Relaxed point defects in CoO (Fm-3m)

Each is one defect in a periodic cell, named by the atoms that it adds and removes. Nearby atoms may have rearranged, and its site needn't be the most stable one. Unless it was free, the lattice is the bulk crystal's, which may come from another functional.

One O vacancy (Co50O49), relaxed in r2SCAN+U:
99
Lattice="-4.3125 -6.383 -6.383 6.383 -6.383 4.3125 -6.383 -4.3125 6.383" pbc="T T T"
Co -4.311 -6.382 -6.382
O -4.278 -6.365 -4.252
Co -4.301 -8.513 -4.244
O -2.18 -8.502 -4.237
Co -2.173 -4.244 -2.225
O -2.179 -10.649 -2.096
Co -0.043 -10.644 -2.076
Co -6.44 -8.541 -2.122
O -4.306 -8.526 -2.111
Co -2.173 -8.513 -2.116
O -0.041 -8.511 -2.096
Co -4.294 -6.398 -2.123
O -2.165 -6.365 -2.139
Co -0.035 -6.382 -2.107
O -2.179 -12.792 0.047
O -8.559 -10.683 0.013
Co -6.426 -10.687 0.009
O -4.3 -10.671 0.024
Co -2.168 -10.661 0.035
O -0.033 -10.651 0.045
O -6.43 -8.554 0.013
Co -4.296 -8.541 0.023
O -2.165 -8.524 0.019
Co -0.034 -8.528 0.036
O 2.1 -8.518 0.049
Co -6.418 -6.419 0.001
O -4.289 -6.409 0.006
Co -2.156 -6.389 0.008
O -0.024 -6.394 0.022
Co -4.272 -4.277 -0.001
O -2.149 -4.268 -0.002
Co -0.028 -4.261 0.008
Co -2.14 -2.145 -0.001
O -0.009 -2.128 0.006
Co -0.043 -12.772 0.051
Co 2.19 -10.627 0.068
Co -8.539 -8.574 0.101
O -6.43 -10.683 2.142
Co -8.539 -10.594 2.122
Co -6.519 -8.574 2.122
O -4.298 -8.55 2.146
O -6.435 -6.452 2.131
Co -4.287 -6.429 2.139
O -2.151 -6.409 2.144
O -4.277 -4.294 2.131
Co -2.14 -4.278 2.134
O -0.008 -4.266 2.144
O -2.124 -2.141 2.131
Co -4.301 -14.939 2.183
O -2.18 -14.933 2.194
Co -6.44 -12.817 2.155
O -4.306 -12.807 2.169
Co -2.173 -12.812 2.183
O -0.041 -12.792 2.184
Co -4.296 -10.672 2.155
O -2.165 -10.677 2.172
Co -0.034 -10.66 2.167
O 2.1 -10.647 2.178
Co -2.162 -8.54 2.155
O -0.03 -8.529 2.167
Co 2.097 -8.514 2.181
O 4.229 -8.518 2.178
Co -0.02 -6.397 2.154
O 2.112 -6.388 2.167
Co 2.123 -4.256 2.155
O -6.435 -8.565 4.244
O -4.278 -14.948 4.33
Co -4.294 -12.818 4.298
O -2.165 -12.835 4.33
O -4.289 -10.689 4.287
Co -2.156 -10.687 4.307
O -0.024 -10.674 4.302
Co -4.287 -8.556 4.267
O -2.151 -8.551 4.287
Co -0.02 -8.541 4.298
O 2.112 -8.529 4.308
Co -6.402 -6.435 4.26
O -4.274 -6.424 4.272
Co -2.141 -6.42 4.275
O -0.009 -6.409 4.287
Co 2.124 -6.397 4.298
O 4.257 -6.394 4.302
Co -4.26 -4.289 4.261
O -2.129 -4.289 4.266
Co 0.003 -4.276 4.275
Co -4.272 -10.696 6.419
O -2.149 -10.697 6.428
Co -0.028 -10.687 6.434
O -4.277 -8.565 6.402
Co -2.14 -8.562 6.418
O -0.008 -8.551 6.43
Co 2.123 -8.54 6.44
Co -4.26 -6.434 6.406
O -2.129 -6.43 6.407
Co 0.003 -6.42 6.419
Co -2.173 -12.92 6.451
Co -2.14 -10.696 8.55
O -0.009 -10.689 8.567
O -2.124 -8.565 8.555
